Relaxed crystal structures

TiTa8 (I4/mmm), relaxed in PBEsol:
{"group": "I4/mmm", "cell": {"a": 9.804, "c": 3.278}, "sites": [["Ti", "2a", 0, 0, 0], ["Ta", "8h", 0.3332, 0.3332, 0], ["Ta", "8i", 0.3321, 0, 0]]}
